Relaxed surfaces of BaIrO5 (P-1)

Miller indices refer to the conventional cell with roughly a = 4.9 Å, b = 6.2 Å, c = 7.0 Å, alpha = 77.5°, beta = 83.6°, gamma = 89.3°. A slab's termination, or an adsorbate's site, needn't be the most stable one. Unless it was free, the lattice is the bulk crystal's, which may come from another functional.

A (103) slab (20 Ba, 20 Ir and 100 O atoms, net moment 1.1 μB), relaxed in r2SCAN+rVV10 with the first 48 atoms held:
140
Lattice="11.7874 0 0 1.3307 15.1151 0 0 0 26.4077" pbc="T T F"
O 2.922 4.389 11.253
O 8.816 4.389 11.253
O 5.76 14.733 11.426
O 11.654 14.733 11.426
O 3.113 14.814 11.441
O 9.007 14.814 11.441
O 2.816 10.925 12.143
O 8.709 10.925 12.143
O 6.062 11.007 12.158
O 11.956 11.007 12.158
O 1.676 6.236 12.331
O 7.569 6.236 12.331
O 4.288 6.283 12.389
O 10.182 6.283 12.389
Ba 0.173 1.947 12.509
Ba 6.067 1.947 12.509
O 3.084 1.653 12.574
O 8.978 1.653 12.574
Ir 1.465 9.813 12.624
Ir 7.358 9.813 12.624
Ir 3.139 5.101 13.082
Ir 9.033 5.101 13.082
O 1.52 13.261 13.132
O 7.414 13.261 13.132
Ba 4.431 12.967 13.197
Ba 10.324 12.967 13.197
O 6.209 8.631 13.317
O 12.103 8.631 13.317
O 2.928 8.678 13.375
O 8.822 8.678 13.375
O 4.435 3.907 13.548
O 10.329 3.907 13.548
O 1.788 3.989 13.563
O 7.682 3.989 13.563
O 1.491 0.1 14.265
O 7.385 0.1 14.265
O 4.737 0.181 14.28
O 10.631 0.181 14.28
O 1.682 10.526 14.452
O 7.575 10.526 14.452
O 4.294 10.573 14.511
O 10.188 10.573 14.511
Ba 6.073 6.237 14.631
Ba 11.967 6.237 14.631
O 3.09 5.943 14.696
O 8.984 5.943 14.696
Ir 1.47 14.103 14.746
Ir 7.364 14.103 14.746
O 8.287 1.785 7.147
O 4.03 11.939 7.119
O 9.879 11.899 7.098
O 1.269 2.013 7.175
O 5.919 2.353 8.112
O 7.612 14.901 8.299
Ir 7.281 1.214 8.424
O 9.015 6.638 8.436
O 3.069 6.687 8.441
O 6.373 11.283 8.448
Ir 1.232 0.93 8.511
Ba 7.392 8.713 8.473
Ba 1.473 8.759 8.463
O 4.787 9.411 8.523
O 10.66 9.384 8.485
O 12.237 11.274 8.466
O 1.347 14.8 8.504
Ir 4.558 11.245 8.584
Ir 10.416 11.217 8.564
O 1.573 4.612 8.937
O 7.524 4.657 8.926
O 2.81 0.101 9.05
Ba 4.432 4.382 9.026
O 8.679 0.138 9.144
Ba 10.317 4.321 9.08
O 8.863 10.702 9.395
O 2.979 10.755 9.378
O 2.96 6.605 9.82
O 8.885 6.613 9.82
O 4.704 12.442 9.919
O 10.535 12.432 9.893
O 6.099 6.745 9.963
O 11.995 6.748 9.975
O 1.542 1.832 10.113
O 7.508 1.985 10.091
O 10.25 1.939 10.156
O 4.141 2.045 10.192
Ba 7.499 12.857 10.401
Ir 1.389 5.46 10.534
Ir 7.293 5.465 10.533
Ba 1.488 12.813 10.456
Ir 3.149 0.791 10.97
Ir 9.051 0.831 10.977
O 1.468 8.995 10.974
O 7.365 8.987 10.979
O 6.066 4.271 11.128
O 11.946 4.286 11.166
Ba 4.434 8.621 11.221
Ba 10.32 8.628 11.221
Ir 3.118 9.384 15.23
Ir 9.004 9.387 15.232
Ba 8.966 2.124 15.31
Ba 3.085 2.151 15.326
O 6.361 12.804 15.455
O 12.27 12.805 15.469
O 3.083 13.007 15.6
O 8.966 12.997 15.597
O 7.619 8.21 15.731
O 1.776 8.184 15.765
O 4.488 8.22 15.765
O 10.328 8.186 15.832
O 5.887 2.522 15.898
O 11.989 2.392 16.008
O 7.627 4.171 16.47
O 1.475 4.595 16.459
O 10.285 4.236 16.597
Ba 11.905 10.429 16.553
Ba 6.013 10.453 16.574
O 1.789 14.757 16.589
O 7.695 14.757 16.591
O 3.02 10.23 16.83
O 8.904 10.229 16.834
O 4.166 3.941 17.009
Ir 11.888 3.729 17.242
Ir 5.986 3.768 17.217
Ba 8.751 6.438 17.229
O 5.915 5.642 17.327
Ba 3.278 6.443 17.275
Ir 3.287 13.771 17.277
Ir 9.183 13.758 17.273
O 2.896 0.122 17.37
O 8.808 0.103 17.363
O 10.565 12.635 17.524
O 4.669 12.656 17.541
O 11.502 5.637 18.167
O 0.727 6.378 18.504
O 2.353 13.217 18.61
O 8.256 13.203 18.61
O 6.275 3.046 18.725
O 5.392 8.221 18.708
O 6.629 8.264 18.67
O 0.322 2.969 18.757

A (103) slab (20 Ba, 20 Ir and 100 O atoms, net moment 0.5 μB), relaxed in r2SCAN+rVV10 with the first 48 atoms held:
140
Lattice="11.7874 0 0 1.3307 15.1151 0 0 0 26.4077" pbc="T T F"
O 2.922 4.389 11.253
O 8.816 4.389 11.253
O 5.76 14.733 11.426
O 11.654 14.733 11.426
O 3.113 14.814 11.441
O 9.007 14.814 11.441
O 2.816 10.925 12.143
O 8.709 10.925 12.143
O 6.062 11.007 12.158
O 11.956 11.007 12.158
O 1.676 6.236 12.331
O 7.569 6.236 12.331
O 4.288 6.283 12.389
O 10.182 6.283 12.389
Ba 0.173 1.947 12.509
Ba 6.067 1.947 12.509
O 3.084 1.653 12.574
O 8.978 1.653 12.574
Ir 1.465 9.813 12.624
Ir 7.358 9.813 12.624
Ir 3.139 5.101 13.082
Ir 9.033 5.101 13.082
O 1.52 13.261 13.132
O 7.414 13.261 13.132
Ba 4.431 12.967 13.197
Ba 10.324 12.967 13.197
O 6.209 8.631 13.317
O 12.103 8.631 13.317
O 2.928 8.678 13.375
O 8.822 8.678 13.375
O 4.435 3.907 13.548
O 10.329 3.907 13.548
O 1.788 3.989 13.563
O 7.682 3.989 13.563
O 1.491 0.1 14.265
O 7.385 0.1 14.265
O 4.737 0.181 14.28
O 10.631 0.181 14.28
O 1.682 10.526 14.452
O 7.575 10.526 14.452
O 4.294 10.573 14.511
O 10.188 10.573 14.511
Ba 6.073 6.237 14.631
Ba 11.967 6.237 14.631
O 3.09 5.943 14.696
O 8.984 5.943 14.696
Ir 1.47 14.103 14.746
Ir 7.364 14.103 14.746
O 8.287 1.774 7.145
O 1.381 1.981 7.146
O 4.022 11.932 7.126
O 9.876 11.893 7.104
O 5.926 2.359 8.113
O 7.606 14.902 8.302
Ir 7.279 1.211 8.425
O 9.005 6.624 8.423
O 3.058 6.673 8.426
Ir 1.258 0.912 8.484
Ba 7.4 8.71 8.471
Ba 1.494 8.769 8.46
O 4.791 9.401 8.514
O 10.683 9.381 8.486
O 6.381 11.274 8.455
O 12.249 11.283 8.459
O 1.329 14.836 8.498
Ir 4.563 11.237 8.585
Ir 10.427 11.213 8.564
O 1.573 4.597 8.944
O 7.523 4.666 8.931
O 2.813 0.075 9.04
Ba 4.43 4.388 9.025
O 8.679 0.132 9.143
Ba 10.312 4.351 9.09
O 2.994 10.739 9.404
O 8.88 10.686 9.408
O 2.952 6.607 9.809
O 8.869 6.631 9.812
O 4.712 12.438 9.92
O 10.546 12.427 9.897
O 6.092 6.743 9.972
O 11.993 6.739 9.974
O 1.529 1.813 10.085
O 7.507 1.98 10.093
O 10.233 1.946 10.156
O 4.122 2.043 10.169
Ba 7.5 12.841 10.392
Ir 1.391 5.457 10.535
Ir 7.29 5.466 10.54
Ba 1.497 12.8 10.455
Ir 3.153 0.785 10.971
Ir 9.051 0.825 10.975
O 1.466 8.993 10.976
O 7.364 8.986 10.982
O 6.063 4.269 11.128
O 11.945 4.286 11.174
Ba 4.43 8.62 11.213
Ba 10.32 8.626 11.212
Ir 3.119 9.386 15.226
Ir 9.004 9.389 15.229
Ba 3.08 2.146 15.322
Ba 8.978 2.122 15.306
O 6.348 12.815 15.459
O 12.252 12.816 15.472
O 3.076 13 15.6
O 8.96 12.992 15.597
O 7.625 8.21 15.73
O 1.783 8.188 15.765
O 4.487 8.224 15.763
O 10.329 8.193 15.833
O 5.887 2.523 15.896
O 11.99 2.394 16.009
O 7.635 4.157 16.49
O 1.477 4.598 16.457
O 10.288 4.24 16.594
Ba 11.908 10.444 16.557
Ba 6.016 10.463 16.583
O 1.785 14.757 16.585
O 7.691 14.76 16.586
O 3.013 10.236 16.825
O 8.895 10.234 16.831
O 4.165 3.933 17.019
Ir 11.891 3.733 17.243
Ir 5.985 3.761 17.218
Ba 8.756 6.436 17.229
O 5.915 5.635 17.32
Ba 3.279 6.441 17.273
Ir 3.288 13.77 17.274
Ir 9.182 13.758 17.271
O 2.9 0.12 17.36
O 8.81 0.101 17.355
O 4.665 12.647 17.541
O 10.556 12.625 17.528
O 11.504 5.641 18.164
O 0.727 6.39 18.494
O 2.353 13.229 18.612
O 8.252 13.22 18.613
O 6.268 3.038 18.727
O 5.393 8.227 18.697
O 6.632 8.26 18.659
O 0.325 2.971 18.756
